Relaxed point defects in Sr2La2O5 (Cmce)

Each is one defect in a periodic cell, named by the atoms that it adds and removes. Nearby atoms may have rearranged, and its site needn't be the most stable one. Unless it was free, the lattice is the bulk crystal's, which may come from another functional.

One interstitial K atom (KLa12O30Sr12, charge +1), loosely relaxed in r2SCAN:
55
Lattice="0 -6.8212 6.8575 6.1382 3.4106 6.8575 -6.1382 3.4106 6.8575" pbc="T T T"
O 0.037 -0.023 0.133
La -0.005 -1.201 2.35
O 1.534 1.028 2.46
O 1.665 -1.118 4.495
O -1.436 -0.802 4.488
La -0.035 1.216 4.574
La 0.074 -2.213 5.746
O 1.628 2.389 5.753
O -1.57 2.406 5.918
Sr 2.567 0.064 6.578
Sr -2.454 0.121 6.946
O 0.102 0.084 6.86
Sr 3.654 3.318 6.861
Sr -3.616 3.456 6.994
O -1.451 -2.216 7.738
O 4.56 1.085 7.823
O 1.859 -2.067 7.943
La 0.007 -4.548 8.04
La 0.081 2.294 8.005
O -4.478 1.051 8.113
La 0.081 -1.105 9.147
O -1.836 -5.379 9.202
O -1.53 1.095 9.294
O 1.635 1.164 9.377
Sr 3.557 -0.427 9.517
Sr -2.516 3.368 10.235
Sr 2.56 -3.538 10.252
O -0.001 -3.372 10.261
O -0.03 3.443 10.331
Sr 2.535 3.515 10.314
Sr -3.544 0.047 10.389
O 5.97 -0.01 10.361
Sr -2.453 -3.241 10.727
O 1.735 -1.277 11.089
La 0.007 1.204 11.406
O -1.453 -0.971 11.464
K 3.087 0.722 12.055
La 0.272 -2.177 12.586
La 0.021 4.568 12.639
O -4.521 -1.043 12.735
O -1.533 2.259 12.7
O 1.562 2.646 12.673
O 4.588 -1.242 12.932
Sr -2.418 0.024 13.727
O 0.455 0.017 13.721
Sr 2.822 -0.432 14.63
O 1.547 -2.518 14.84
La 0.321 2.191 14.834
O -1.653 -2.232 14.87
O -1.387 0.887 16.004
La -0.077 -1.184 16.118
O 1.813 1.22 16.255
O -1.6 -1.099 18.234
O 1.562 -0.981 18.25
La 0.003 1.175 18.358

One interstitial K atom (KLa12O30Sr12, charge -1), relaxed in r2SCAN:
55
Lattice="0 -6.8212 6.8575 6.1382 3.4106 6.8575 -6.1382 3.4106 6.8575" pbc="T T T"
La 0.02 -1.201 2.293
O 1.721 0.954 2.434
O -1.391 0.804 2.482
O 0.009 -3.433 3.466
O 1.697 -1.135 4.386
La 0.006 1.24 4.549
O -1.868 -1.436 4.592
La 0.113 -2.213 5.63
O 1.712 2.236 5.689
O -1.495 2.427 5.868
O -1.131 -4.088 6.367
O -0.028 -0.016 6.716
Sr -2.537 0.16 6.749
Sr 2.535 -0.007 6.77
Sr 3.635 3.274 6.888
O -6.069 3.368 6.89
Sr -3.53 3.339 7.102
O 1.529 -2.384 7.777
O 4.631 0.979 7.849
O -4.513 1.041 7.938
La 0.031 2.367 7.923
La 0.294 -4.596 8.087
O -2.169 -1.688 8.267
La -0.083 -1.093 9.038
O 1.662 1.121 8.975
O -1.611 1.288 9.211
Sr 3.625 -0.093 9.894
Sr -3.518 -0.002 10.106
O -0.066 -3.358 10.251
Sr 2.659 -3.338 10.298
Sr 2.54 3.33 10.284
O 0.025 3.438 10.283
Sr -2.46 3.46 10.377
Sr -2.628 -2.907 11.034
O 1.422 -0.747 10.967
La -0.058 1.222 11.302
O -1.443 -0.812 11.415
O 1.81 5.549 11.403
La 0.392 -2.096 12.562
O 1.533 2.5 12.607
La 0.096 4.532 12.59
O -4.23 -1.396 12.66
O -1.571 2.282 12.703
Sr 2.834 0.427 12.859
Sr -2.394 -0.02 13.668
O 0.403 0.002 13.737
O -1.509 -2.229 14.732
La 0.192 2.162 14.846
O 1.588 -2.593 14.853
K 3.213 -0.738 15.378
O -1.584 1.046 15.907
La 0.038 -1.14 16.061
O 1.398 0.992 16.479
O -1.467 -1.076 18.121
La -0.079 1.195 18.418

One interstitial K atom (KLa12O30Sr12, atomic moments summing to 0.5 μB), loosely relaxed in r2SCAN:
55
Lattice="0 -6.8212 6.8575 6.1382 3.4106 6.8575 -6.1382 3.4106 6.8575" pbc="T T T"
La -0.028 -1.175 2.303
O -1.443 0.857 2.419
O 1.675 1.156 2.41
O 0.012 -3.407 3.475
O 1.542 -1.001 4.411
O -1.836 -1.401 4.528
La -0.002 1.225 4.559
La 0.003 -2.24 5.704
O 1.668 2.324 5.691
O -1.609 2.314 5.912
O 0.02 0.024 6.752
Sr 2.513 0.018 6.754
Sr 3.665 3.371 6.83
Sr -2.49 0.095 6.901
O -6.038 3.372 6.899
Sr -3.577 3.368 7.155
O -1.561 -2.165 7.692
O 4.616 0.994 7.818
O 1.621 -2.354 7.857
La 0.015 2.319 7.945
La 0.094 -4.55 8.026
O -4.502 1.066 7.993
La 0.016 -1.102 9.078
O 1.625 1.094 9.098
O -1.6 1.141 9.217
O -4.389 -2.094 9.516
Sr 3.689 -0.091 9.864
O -0.116 -3.354 10.279
Sr 2.591 -3.377 10.26
O -0.046 3.423 10.327
Sr 2.516 3.35 10.302
Sr -3.569 0.165 10.355
Sr -2.516 3.492 10.37
O 1.631 -0.951 11.022
Sr -2.53 -2.939 11.081
La -0.068 1.222 11.33
O -1.4 -0.813 11.427
La 0.366 -2.129 12.613
O -1.658 2.255 12.615
O 1.549 2.535 12.648
La 0.072 4.563 12.604
O -4.242 -1.313 12.657
Sr 2.817 0.416 12.82
O 4.775 -1.095 12.865
Sr -2.398 0.017 13.731
O 0.436 0.004 13.775
O -1.548 -2.251 14.784
O 1.535 -2.646 14.915
La 0.26 2.206 14.881
K 3.059 -0.695 15.404
O -1.466 1.017 16.027
La -0.014 -1.186 16.07
O 1.633 -1.097 18.107
O -1.54 -1.054 18.182
La 0.103 1.15 18.325

One interstitial S atom (La12O30SSr12, charge -2), loosely relaxed in r2SCAN:
55
Lattice="0 -6.8212 6.8575 6.1382 3.4106 6.8575 -6.1382 3.4106 6.8575" pbc="T T T"
La 0.061 -1.226 2.311
O 1.565 1 2.384
O -1.118 0.524 3.237
O 1.609 -1.204 4.389
La 0.357 1.293 4.709
O -4.094 1.947 4.956
O 2.505 1.674 5.307
La -0.043 -2.21 5.611
O -1.313 2.637 6.009
Sr -2.635 0.316 6.565
O 0.037 0 6.8
O -0.022 -6.795 6.902
Sr 2.675 -0.133 7.032
Sr -3.53 3.436 7.151
O 1.219 -2.763 7.635
O -4.596 0.987 7.873
O 4.534 1.076 7.973
La -0.096 2.135 8.07
La -0.247 -4.74 8.201
O -2.158 -1.521 8.217
La -0.11 -1.243 8.985
O -1.902 1.535 9.226
O 1.432 0.722 9.423
Sr 2.737 -3.585 9.823
Sr -3.51 -0.083 9.963
O 0.103 3.493 10.217
O -0.029 -3.369 10.253
Sr 3.6 -0.166 10.307
Sr 2.645 3.244 10.338
Sr -2.558 3.57 10.461
Sr -2.632 -3.236 10.741
O -1.33 -0.766 11.099
La -0.085 1.3 11.374
O 2.226 -1.754 11.538
O 3.997 1.8 11.765
O -3.894 -1.615 12.275
La 0.126 -2.146 12.406
O -1.607 2.441 12.585
La 0.042 4.647 12.559
O 1.377 2.496 12.71
O 4.909 -0.841 12.873
Sr 3.484 -3.244 13.212
Sr -2.528 0.008 13.456
Sr 2.72 0.485 13.506
O 0.134 0.015 13.569
O 1.16 -3.039 14.203
La -0.073 2.29 14.812
O -1.866 -1.828 14.969
S 3.102 -1.445 15.412
O -2.128 1.501 15.477
La 0.203 -1.217 15.803
O 1.214 0.96 16.259
O -0.018 3.358 17.15
O -1.115 -0.685 17.843
La 0.179 1.233 18.383

One interstitial S atom (La12O30SSr12), loosely relaxed in r2SCAN:
55
Lattice="0 -6.8212 6.8575 6.1382 3.4106 6.8575 -6.1382 3.4106 6.8575" pbc="T T T"
La 0.057 -1.151 2.254
O -1.513 1.028 2.366
O 1.67 1.089 2.398
O -1.468 -1.053 4.396
O 1.685 -1.018 4.448
La 0.067 1.123 4.535
La 0.183 -2.287 5.601
O 1.686 2.28 5.749
O -1.507 2.386 5.778
Sr -2.534 0.077 6.667
Sr 2.59 0.039 6.834
O -6.074 3.399 6.846
O 0.023 0.002 6.869
Sr -3.553 3.379 6.851
Sr 3.674 3.379 6.867
S -1.808 -2.523 7.659
O 1.631 -2.346 7.832
O -4.511 1.062 7.836
O 4.551 1.127 7.926
La 0.133 -4.63 7.971
La 0.028 2.289 7.987
O -2.128 -1.326 8.738
La 0.222 -1.095 9.139
O 1.623 1.059 9.23
O -1.556 1.344 9.347
O -0.003 -3.38 10.236
Sr -3.484 -0.002 10.208
Sr 2.583 3.356 10.237
Sr -2.554 -3.474 10.275
Sr 2.58 -3.411 10.302
O -6.036 0.006 10.251
Sr 3.701 0.034 10.258
Sr -2.477 3.483 10.294
O 0.073 3.469 10.276
O 1.643 -1.172 11.213
La -0.082 1.189 11.392
O 1.729 5.636 11.408
O -1.533 -0.94 11.468
La -0.106 -2.326 12.513
O 1.603 2.289 12.605
La 0.067 4.529 12.571
O -4.477 -1.135 12.652
O 4.646 -0.992 12.703
O -1.543 2.406 12.685
Sr 2.271 -0.292 13.391
Sr -2.499 -0.005 13.723
O -0.044 0.005 13.743
O 1.591 -2.393 14.693
O -1.572 -2.328 14.72
La 0.081 2.225 14.853
La 0.035 -1.168 15.991
O -1.611 1.168 16.112
O 1.439 0.909 16.207
O -1.505 -1.022 18.18
La 0.035 1.12 18.272

One interstitial S atom (La12O30SSr12, charge +2), loosely relaxed in r2SCAN:
55
Lattice="0 -6.8212 6.8575 6.1382 3.4106 6.8575 -6.1382 3.4106 6.8575" pbc="T T T"
La 0.008 -1.163 2.233
O 1.522 1.107 2.336
O -1.989 1.176 2.407
O -1.589 -1.017 4.448
O 1.577 -0.992 4.444
La -0.015 1.159 4.581
La -0.021 -2.233 5.642
O 1.52 2.368 5.763
O -1.591 2.354 5.856
Sr 3.666 3.161 6.54
Sr 2.518 -0.103 6.809
O -0.068 -6.724 6.88
O 0.011 0.023 6.861
Sr -2.509 0.096 6.915
Sr -3.62 3.427 6.89
O -1.55 -2.331 7.81
O 4.535 1.084 7.776
La 0.051 -4.482 7.898
O 1.628 -2.359 7.919
O -4.535 1.17 7.857
La -0.017 2.206 8.018
La 0.002 -1.172 9.121
O -1.598 1.044 9.244
O 1.544 1.02 9.316
Sr 3.651 -0.136 10.075
O -0.084 -3.454 10.23
Sr 2.501 -3.416 10.202
O -6.125 0.11 10.173
Sr -2.558 3.451 10.24
O -0.046 3.372 10.324
Sr -3.608 0.098 10.359
Sr -2.603 -3.231 10.475
Sr 2.425 3.172 10.501
O 1.65 -1.192 11.279
O -1.551 -1.034 11.398
La -0.115 1.095 11.407
O 4.656 -0.891 12.41
La 0.036 -2.283 12.543
La 0.033 4.513 12.569
O -4.517 -1.055 12.697
O -1.62 2.179 12.704
O 1.542 2.408 12.69
Sr 2.692 0.29 13.246
O 0.255 -0.147 13.806
Sr -2.465 -0.036 13.754
O -1.505 -2.349 14.788
La 0.121 2.245 14.856
O 1.849 -2.754 15.011
S 2.979 -1.632 15.202
O -1.511 0.998 16.047
La -0.016 -1.125 16.069
O 1.608 1.296 16.291
O -1.607 -1.134 18.102
O 1.55 -1.068 18.223
La 0.055 1.19 18.253

One interstitial S atom (La12O30SSr12, charge +4), loosely relaxed in r2SCAN:
55
Lattice="0 -6.8212 6.8575 6.1382 3.4106 6.8575 -6.1382 3.4106 6.8575" pbc="T T T"
O -1.524 0.843 2.387
La -0.469 -1.275 2.646
O 1.436 -0.971 4.541
O -1.831 -1.312 4.636
La -0.05 1.145 4.694
La 0.009 -2.278 5.832
O 1.515 2.386 5.935
O -1.61 2.046 5.959
Sr -2.556 -0.012 6.939
Sr 2.458 0.047 6.894
Sr 3.561 3.411 6.942
O -0.043 -0.09 6.985
O -5.842 3.222 7.042
S -4.452 2.973 7.656
O -1.555 -2.474 7.887
O 4.57 1.023 7.865
La -0.007 -4.504 7.99
O 1.552 -2.442 8.047
O -4.495 1.512 8.1
La -0.136 2.199 8.055
O -4.548 3.859 8.909
La -0.097 -1.209 9.213
O -1.661 1.022 9.347
O 1.547 1.114 9.327
Sr -2.77 -3.823 9.631
Sr 3.495 -0.126 10.178
O -0.016 -3.607 10.275
O 6.06 -0.032 10.338
O -0.099 3.441 10.25
Sr 2.543 -3.354 10.362
Sr -3.629 -0.027 10.417
Sr -2.568 3.26 10.354
Sr 2.406 3.351 10.405
O 1.657 -1.13 11.335
O -1.541 -1.106 11.416
La -0.076 1.113 11.451
Sr -2.932 -2.859 12.496
La -0.111 4.481 12.454
O -1.702 2.332 12.604
La 0.205 -2.229 12.669
O -4.605 -1.018 12.715
O 1.445 2.543 12.756
O 4.64 -1.301 12.896
Sr 2.586 0.138 13.456
O 0.049 0.087 13.695
Sr -2.528 0.108 13.783
O -1.512 -2.301 14.57
O 1.803 -1.993 14.843
La -0.027 2.248 14.846
La -0.063 -1.124 15.958
O -1.595 1.041 16.089
O 1.643 1.283 16.119
O 1.514 -1.006 18.111
La -0.049 1.157 18.228
O -1.627 -1.001 18.272

One interstitial S atom (La12O30SSr12, charge -1, atomic moments summing to 0.7 μB), loosely relaxed in r2SCAN:
55
Lattice="0 -6.8212 6.8575 6.1382 3.4106 6.8575 -6.1382 3.4106 6.8575" pbc="T T T"
La 0.061 -1.145 2.265
O -1.448 1.014 2.387
O 1.746 1.137 2.475
O -1.457 -1.079 4.382
O 1.729 -0.969 4.422
La 0.088 1.169 4.552
La 0.291 -2.218 5.593
O 1.699 2.312 5.796
O -1.501 2.386 5.766
Sr -2.508 -0.003 6.717
O 0.043 0.039 6.827
Sr -3.531 3.347 6.808
Sr 2.622 0.058 6.858
Sr 3.681 3.358 6.951
S -1.648 -2.735 7.48
O 1.655 -2.24 7.819
O -4.46 1.121 7.861
O 4.643 1.063 7.925
La 0.078 2.323 7.984
La 0.287 -4.615 8.065
O -2.239 -1.257 8.79
La 0.094 -1.079 9.085
O 1.704 1.137 9.148
O -1.481 1.329 9.378
Sr -2.559 -3.411 10.181
Sr -3.485 0.046 10.227
Sr 3.674 0.031 10.236
O 0.034 -3.353 10.264
O -6.058 -0.008 10.301
Sr 2.613 3.401 10.275
Sr -2.425 3.5 10.285
O 0.127 3.457 10.288
Sr 2.669 -3.227 10.521
O 1.382 -0.946 11.168
La -0.049 1.184 11.387
O 1.755 5.658 11.424
O -1.694 -1.002 11.557
O 4.024 -1.665 12.154
La -0.172 -2.286 12.515
O 1.6 2.325 12.62
La 0.098 4.514 12.576
O -4.596 -1.047 12.742
O -1.531 2.388 12.704
Sr 2.28 -0.354 13.368
O -6.067 -3.393 13.726
O -0.034 -0.004 13.736
Sr -2.493 0.018 13.788
O -1.558 -2.357 14.713
O 1.625 -2.373 14.758
La 0.102 2.211 14.86
La 0.029 -1.159 16.013
O -1.607 1.123 16.005
O 1.372 0.876 16.246
O -1.459 -1.13 18.136
La -0.017 1.123 18.305

One interstitial S atom (La12O30SSr12, charge +1, atomic moments summing to 0.8 μB), loosely relaxed in r2SCAN:
55
Lattice="0 -6.8212 6.8575 6.1382 3.4106 6.8575 -6.1382 3.4106 6.8575" pbc="T T T"
La -0.047 -1.178 2.274
O 1.534 1.102 2.352
O -1.651 1.094 2.722
O 1.58 -1.048 4.447
O -1.584 -1.186 4.524
La 0.02 1.108 4.606
La 0.028 -2.29 5.709
O 1.576 2.267 5.787
O -1.565 2.346 5.89
Sr 2.546 -0.029 6.848
O 0.025 0.016 6.878
Sr -2.493 0.058 6.919
Sr -3.637 3.42 6.948
O 6.019 3.448 6.938
O -1.535 -2.295 7.821
O 4.591 0.996 7.837
O 1.619 -2.354 7.904
O -4.532 1.133 7.909
La -0.092 -4.554 7.968
La 0.026 2.258 7.995
La 0.025 -1.146 9.111
O -1.586 1.12 9.224
O 1.598 1.063 9.294
Sr 2.487 -3.453 10.097
Sr 3.654 -0.142 10.204
O -6.103 0.011 10.234
O 0.068 3.466 10.218
O -0.057 -3.424 10.251
Sr -3.606 0.095 10.267
Sr -2.529 3.441 10.262
Sr -2.588 -3.271 10.468
Sr 2.502 3.115 10.57
O 1.63 -1.188 11.248
O -1.585 -1.001 11.321
La -0.095 1.112 11.409
La 0 -2.278 12.497
O 4.587 -1.04 12.521
O -1.623 2.329 12.568
La 0.027 4.558 12.566
O -4.539 -1.089 12.706
O 1.555 2.382 12.71
Sr 3.628 -3.45 13.21
Sr 2.608 0.154 13.507
Sr -2.507 -0.015 13.688
O 0.05 0.007 13.663
O 1.618 -2.258 14.395
O -1.565 -2.272 14.765
La 0.046 2.267 14.824
S 3.034 -1.898 15.436
La -0.005 -1.11 16
O -1.547 1.02 16.033
O 1.612 1.163 16.135
O -1.583 -1.122 18.061
La 0.105 1.174 18.237
O 1.547 -0.925 18.371

One interstitial S atom (La12O30SSr12, charge +3, atomic moments summing to 0.8 μB), loosely relaxed in r2SCAN:
55
Lattice="0 -6.8212 6.8575 6.1382 3.4106 6.8575 -6.1382 3.4106 6.8575" pbc="T T T"
La 0.015 -1.186 2.252
O 1.508 1.079 2.378
O -0.011 -3.372 3.412
O -1.593 -1.039 4.432
O 1.576 -1.024 4.47
La 0.028 1.166 4.604
La -0.015 -2.228 5.662
O -1.599 2.348 5.837
O 1.534 2.4 5.806
Sr 3.725 3.17 6.525
Sr 2.535 -0.085 6.832
O 0.018 0.021 6.847
O -0.009 -6.792 6.893
Sr -2.507 0.099 6.901
Sr -3.599 3.405 6.936
O -1.553 -2.318 7.789
O 4.562 1.06 7.807
La 0.106 -4.477 7.908
O 1.613 -2.37 7.913
O -4.535 1.095 7.927
La -0.036 2.214 8.007
O -2.031 -5.634 9.076
La -0.007 -1.161 9.111
O -1.597 1.056 9.233
O 1.559 1.047 9.287
Sr 3.645 -0.134 10.061
O -0.097 -3.472 10.223
Sr 2.493 -3.399 10.224
Sr -3.606 0.093 10.331
Sr -2.566 3.428 10.274
O -0.034 3.397 10.263
Sr -2.579 -3.178 10.541
Sr 2.427 3.173 10.481
O 1.645 -1.157 11.259
O -1.544 -1.014 11.39
La -0.117 1.109 11.38
La 0.054 -2.251 12.542
O 4.589 -1.096 12.607
La 0.056 4.506 12.563
O -4.502 -1.096 12.719
O -1.594 2.229 12.675
O 1.538 2.442 12.66
Sr 2.68 0.345 13.21
Sr -2.475 -0.002 13.715
O 0.262 -0.12 13.793
O -1.52 -2.333 14.755
La 0.114 2.232 14.857
O 1.85 -2.647 14.954
S 2.908 -1.56 15.219
O -1.541 0.998 16.043
La -0.13 -1.097 16.087
O 1.617 1.242 16.267
O -1.618 -1.147 18.108
O 1.561 -1.077 18.172
La 0.093 1.177 18.273

One interstitial B atom (BLa12O30Sr12, charge +3), loosely relaxed in r2SCAN:
55
Lattice="0 -6.8212 6.8575 6.1382 3.4106 6.8575 -6.1382 3.4106 6.8575" pbc="T T T"
La 0.049 -1.158 2.243
O 1.574 1.051 2.391
O -1.562 -1.028 4.353
O 1.59 -1.068 4.456
La -0.01 1.189 4.555
La -0.003 -2.181 5.665
O -1.651 2.325 5.726
O 1.444 2.512 5.808
Sr 3.649 2.844 6.63
Sr 2.505 -0.178 6.837
Sr -2.53 0.055 6.828
O 0.018 0.053 6.778
Sr -3.577 3.384 6.866
O -1.586 -2.214 7.721
O 1.625 -2.319 7.872
O 4.578 0.924 7.903
La -0.062 2.256 7.944
La 0.209 -4.485 7.978
O -4.568 0.968 7.985
La -0.066 -1.121 9.069
O 1.599 1.155 9.139
O -1.766 -5.578 9.173
O -1.594 1.066 9.183
Sr 3.559 0.073 10.094
O -0.027 -3.375 10.194
O 0.021 3.455 10.184
Sr -2.595 -3.324 10.328
Sr 2.528 -3.318 10.263
Sr -3.63 0.031 10.266
Sr -2.529 3.422 10.282
Sr 2.497 3.373 10.352
O 6.017 -0.077 10.475
O -1.594 -1.051 11.275
O 1.649 -1.004 11.302
La -0.045 1.156 11.348
La -0.002 -2.224 12.472
La 0.096 4.481 12.544
O -1.597 2.292 12.598
O 1.57 2.425 12.577
O -4.583 -1.13 12.738
Sr 2.453 0.242 13.546
O 4.131 -1.55 13.719
Sr -2.495 -0.03 13.652
O 0.039 -0.019 13.721
O 0.015 6.718 13.746
O -1.491 -2.345 14.66
B 3.565 -1.855 14.948
La -0.04 2.26 14.87
O 2.192 -1.954 15.063
La -0.055 -1.115 15.991
O -1.562 1.013 16.111
O 1.519 1.153 16.224
O -1.621 -1.143 18.144
O 1.533 -0.983 18.212
La 0.088 1.082 18.286

One interstitial B atom (BLa12O30Sr12, charge +1), loosely relaxed in r2SCAN:
55
Lattice="0 -6.8212 6.8575 6.1382 3.4106 6.8575 -6.1382 3.4106 6.8575" pbc="T T T"
La -0.041 -1.158 2.248
O 1.51 1.099 2.344
O -1.532 -0.969 4.492
O 1.597 -1.011 4.466
La 0.007 1.151 4.592
La -0.005 -2.239 5.692
O -1.604 2.383 5.815
O 1.5 2.482 5.765
Sr 3.662 3.174 6.588
O 0.071 0.12 6.84
Sr 2.549 -0.112 6.852
Sr -2.504 0.089 6.851
Sr -3.639 3.437 6.927
O -1.522 -2.105 7.696
O 4.582 1.012 7.772
O 1.6 -2.323 7.887
O -4.537 1.132 7.885
La -0.129 -4.512 7.959
La 0.013 2.256 8.012
O 4.27 4.092 8.98
La -0.009 -1.112 9.099
O -1.579 1.09 9.208
O 1.593 1.043 9.289
O -0.148 -3.467 10.177
Sr 2.465 -3.429 10.178
Sr 3.608 -0.126 10.25
O 6.115 0.067 10.239
Sr -3.619 0.108 10.285
Sr -2.531 3.435 10.258
O 0.009 3.401 10.273
Sr 2.468 3.161 10.447
Sr -2.643 -3.196 10.464
O 1.583 -1.187 11.257
O -1.561 -1.001 11.34
La -0.047 1.089 11.44
La -0.011 -2.275 12.526
La 0.053 4.526 12.55
O 4.567 -0.995 12.569
O -4.529 -1.063 12.653
O -1.621 2.199 12.654
O 1.56 2.361 12.691
O 6.115 -3.381 13.672
Sr -2.512 -0.038 13.722
Sr 2.628 0.137 13.673
O 0.1 -0.098 13.757
O -1.507 -2.344 14.78
La 0.023 2.277 14.843
O 2.069 -2.375 15.033
B 3.3 -1.811 15.437
La 0.007 -1.11 16.04
O -1.573 1.038 16.073
O 1.566 1.213 16.172
O -1.622 -1.151 18.097
O 1.542 -1.038 18.198
La 0.041 1.185 18.28

One interstitial B atom (BLa12O30Sr12, charge -1, atomic moments summing to 1.1 μB), relaxed in r2SCAN:
55
Lattice="0 -6.8212 6.8575 6.1382 3.4106 6.8575 -6.1382 3.4106 6.8575" pbc="T T T"
La 0.046 -1.177 2.263
O -1.503 0.985 2.379
O 1.661 1.117 2.396
O -1.503 -1.119 4.377
O 1.642 -1.024 4.46
La 0.079 1.118 4.53
La 0.114 -2.313 5.647
O 1.688 2.286 5.74
O -1.5 2.375 5.782
Sr -2.523 0.044 6.667
O 0.022 0.01 6.843
Sr 2.587 -0.011 6.83
Sr 3.67 3.358 6.831
O -6.086 3.354 6.85
Sr -3.567 3.381 6.853
B -1.687 -2.414 7.792
O 1.707 -2.274 7.863
O 4.595 1.043 7.907
O -4.485 1.057 7.862
La 0.045 -4.596 7.968
La 0.026 2.265 7.976
O -2.228 -1.47 8.612
La 0.163 -1.111 9.131
O 1.655 1.064 9.194
O -1.534 1.277 9.346
Sr -3.477 -0.053 10.163
Sr 3.692 -0.045 10.243
Sr 2.584 3.336 10.222
Sr -2.532 -3.468 10.272
O 0.023 -3.393 10.253
Sr 2.586 -3.416 10.3
O -6.042 -0.041 10.253
Sr -2.482 3.438 10.288
O 0.078 3.427 10.272
O 1.603 -1.107 11.259
La -0.032 1.134 11.392
O 1.735 5.611 11.407
O -1.561 -0.997 11.453
La -0.04 -2.311 12.532
O 4.487 -1.25 12.523
O 1.602 2.293 12.618
La 0.075 4.491 12.568
O -4.525 -1.135 12.7
O -1.543 2.34 12.666
Sr 2.438 -0.19 13.498
Sr -2.499 -0.026 13.712
O 0.007 -0.028 13.717
O -1.566 -2.352 14.728
O 1.614 -2.412 14.706
La 0.075 2.196 14.848
La 0.044 -1.187 15.987
O -1.581 1.085 16.071
O 1.435 0.869 16.188
O -1.512 -1.107 18.162
La 0.042 1.08 18.27

One interstitial B atom (BLa12O30Sr12, charge -3), loosely relaxed in r2SCAN:
55
Lattice="0 -6.8212 6.8575 6.1382 3.4106 6.8575 -6.1382 3.4106 6.8575" pbc="T T T"
La 0.079 -1.149 2.296
O -1.435 0.934 2.427
O 1.686 1.093 2.451
O -1.46 -1.103 4.338
O 1.678 -0.96 4.46
La 0.1 1.148 4.541
La 0.199 -2.26 5.714
O 1.698 2.327 5.811
O -1.498 2.383 5.782
Sr -2.478 -0.077 6.669
O 0.06 0.072 6.836
Sr -3.57 3.362 6.809
Sr 2.608 0.014 6.852
Sr 3.667 3.333 6.967
B -1.607 -2.558 7.714
O 1.8 -2.162 7.88
O 4.667 0.995 7.918
O -4.451 1.073 7.882
La 0.062 2.295 7.968
La 0.128 -4.506 8.054
O -2.302 -1.549 8.558
La 0.024 -1.121 9.073
O 1.764 1.207 9.135
O -1.507 1.236 9.341
Sr -3.483 -0.105 10.114
Sr -2.519 -3.458 10.164
Sr 3.673 0.016 10.234
O 0.083 -3.384 10.34
O -6.075 -0.065 10.306
Sr -2.469 3.432 10.261
O 0.084 3.413 10.259
Sr 2.596 3.393 10.273
Sr 2.665 -3.241 10.476
O 1.437 -0.942 11.194
La -0.015 1.127 11.36
O 1.721 5.608 11.399
O -1.642 -1.014 11.484
O 4.008 -1.737 12.137
La -0.075 -2.279 12.526
O 1.586 2.345 12.589
La 0.069 4.478 12.572
O -4.577 -1.099 12.746
O -1.536 2.333 12.687
Sr 2.472 -0.264 13.45
Sr -2.496 -0.004 13.741
O 0.024 -0.016 13.723
O 0.032 6.777 13.684
O -1.569 -2.354 14.704
O 1.626 -2.387 14.768
La 0.084 2.185 14.849
La 0.03 -1.17 16.009
O -1.55 1.025 16.001
O 1.374 0.881 16.278
O -1.499 -1.21 18.109
La -0.02 1.106 18.316

One interstitial B atom (BLa12O30Sr12, charge -2, atomic moments summing to 0.5 μB), relaxed in r2SCAN:
55
Lattice="0 -6.8212 6.8575 6.1382 3.4106 6.8575 -6.1382 3.4106 6.8575" pbc="T T T"
La 0.076 -1.164 2.294
O -1.476 0.995 2.408
O 1.674 1.076 2.426
O -1.476 -1.096 4.358
O 1.672 -0.99 4.458
La 0.101 1.143 4.54
La 0.193 -2.258 5.716
O 1.676 2.327 5.795
O -1.516 2.38 5.761
Sr -2.508 -0.002 6.655
O 0.033 0.045 6.825
Sr 2.61 0.016 6.841
O -6.104 3.373 6.842
Sr -3.574 3.38 6.824
Sr 3.669 3.316 6.949
B -1.596 -2.507 7.708
O 1.821 -2.143 7.894
O 4.66 0.998 7.924
O -4.451 1.074 7.885
La 0.054 2.296 7.97
La 0.143 -4.519 8.05
O -2.24 -1.546 8.533
La 0.082 -1.091 9.096
O 1.739 1.176 9.132
O -1.508 1.232 9.335
Sr -3.479 -0.104 10.12
Sr -2.53 -3.498 10.202
Sr 3.677 0 10.217
O 0.061 -3.384 10.294
O -6.068 -0.061 10.313
Sr -2.469 3.432 10.266
O 0.084 3.411 10.263
Sr 2.586 3.37 10.256
Sr 2.671 -3.24 10.48
O 1.444 -0.958 11.207
La -0.021 1.135 11.372
O 1.727 5.615 11.411
O -1.655 -1.039 11.474
O 4.038 -1.709 12.159
La -0.09 -2.285 12.524
O 1.594 2.333 12.6
La 0.067 4.482 12.575
O -1.534 2.332 12.689
O -4.588 -1.083 12.773
Sr 2.447 -0.289 13.442
Sr -2.491 0.003 13.747
O 0.021 -0.022 13.719
O -1.559 -2.365 14.71
O 1.632 -2.383 14.764
La 0.093 2.182 14.852
La 0.029 -1.171 16.01
O -1.527 1.016 16.022
O 1.416 0.882 16.26
O -1.505 -1.206 18.125
La -0.011 1.101 18.309
